Relaxed structures: R3m MoS2(0001) on F-43m GaAs(110)

10 cells of MoS2(0001) on 4 of GaAs(110), with [10-10] along [001]; the film is strained by +2.6% and +0.6% in the plane and −0.5% along its normal. The learned potential PET-MAD placed the film on the substrate, for up to three pairs of terminations. DFT then relaxed up to 6 Å on each side of the interface, with the rest of the substrate held and the rest of the film rigid, and the same atoms of each slab alone.

The strained slab of R3m MoS2(0001) alone (40 Mo and 80 S atoms), relaxed in r2SCAN+rVV10:
120
Lattice="0 5.6497 0 -15.9798 0 0 0 0 34.56" pbc="T T F"
S -13.193 2.557 6.535
S -9.997 2.556 6.534
S -6.802 2.556 6.534
S -3.606 2.556 6.535
S -0.409 2.557 6.535
S -14.791 5.381 6.535
S -11.595 5.381 6.535
S -8.399 5.381 6.535
S -5.204 5.381 6.535
S -2.007 5.381 6.535
Mo -14.791 1.609 8.072
Mo -11.595 1.609 8.072
Mo -8.399 1.609 8.072
Mo -5.204 1.609 8.072
Mo -2.008 1.609 8.072
Mo -13.193 4.434 8.073
Mo -9.997 4.434 8.073
Mo -6.802 4.434 8.073
Mo -3.606 4.434 8.073
Mo -0.409 4.434 8.072
S -13.193 2.556 9.609
S -9.998 2.556 9.61
S -6.801 2.556 9.61
S -3.606 2.556 9.609
S -0.409 2.556 9.609
S -14.791 5.381 9.609
S -11.595 5.381 9.61
S -8.399 5.381 9.61
S -5.204 5.381 9.609
S -2.007 5.381 9.609
S -13.193 0.685 12.656
S -9.997 0.685 12.656
S -6.801 0.685 12.656
S -3.605 0.685 12.656
S -0.409 0.685 12.656
S -14.791 3.51 12.656
S -11.595 3.51 12.656
S -8.399 3.51 12.656
S -5.203 3.51 12.656
S -2.007 3.51 12.656
Mo -13.193 2.563 14.198
Mo -9.997 2.563 14.198
Mo -6.801 2.563 14.198
Mo -3.605 2.563 14.198
Mo -0.409 2.563 14.198
Mo -14.791 5.388 14.198
Mo -11.595 5.388 14.198
Mo -8.399 5.388 14.198
Mo -5.203 5.388 14.198
Mo -2.007 5.388 14.198
S -13.193 0.684 15.74
S -9.997 0.684 15.74
S -6.801 0.684 15.74
S -3.605 0.684 15.74
S -0.409 0.684 15.74
S -14.791 3.509 15.74
S -11.595 3.509 15.74
S -8.399 3.509 15.74
S -5.203 3.509 15.74
S -2.007 3.509 15.74
S -14.791 1.627 18.826
S -11.595 1.627 18.826
S -8.399 1.627 18.826
S -5.203 1.627 18.826
S -2.007 1.627 18.826
S -13.193 4.452 18.826
S -9.997 4.452 18.826
S -6.801 4.452 18.826
S -3.605 4.452 18.826
S -0.409 4.452 18.826
Mo -13.193 0.68 20.368
Mo -9.997 0.68 20.368
Mo -6.801 0.68 20.368
Mo -3.605 0.68 20.368
Mo -0.409 0.68 20.368
Mo -14.791 3.505 20.368
Mo -11.595 3.505 20.368
Mo -8.399 3.505 20.368
Mo -5.203 3.505 20.368
Mo -2.007 3.505 20.368
S -14.791 1.626 21.91
S -11.595 1.626 21.91
S -8.399 1.626 21.91
S -5.203 1.626 21.91
S -2.007 1.626 21.91
S -13.193 4.451 21.91
S -9.997 4.451 21.91
S -6.801 4.451 21.91
S -3.605 4.451 21.91
S -0.409 4.451 21.91
S -13.194 2.588 24.938
S -9.998 2.588 24.938
S -6.802 2.588 24.938
S -3.607 2.588 24.938
S -0.411 2.588 24.938
S -14.792 5.413 24.938
S -11.596 5.413 24.938
S -8.4 5.413 24.938
S -5.204 5.413 24.938
S -2.009 5.413 24.938
Mo -14.793 1.639 26.479
Mo -11.597 1.639 26.479
Mo -8.401 1.639 26.479
Mo -5.205 1.639 26.479
Mo -2.009 1.639 26.479
Mo -13.195 4.464 26.479
Mo -9.999 4.464 26.479
Mo -6.803 4.464 26.479
Mo -3.607 4.464 26.479
Mo -0.411 4.464 26.479
S -13.195 2.586 28.021
S -9.999 2.586 28.021
S -6.803 2.586 28.021
S -3.607 2.586 28.021
S -0.411 2.586 28.021
S -14.793 5.411 28.021
S -11.597 5.411 28.021
S -8.401 5.411 28.021
S -5.205 5.411 28.021
S -2.009 5.411 28.021
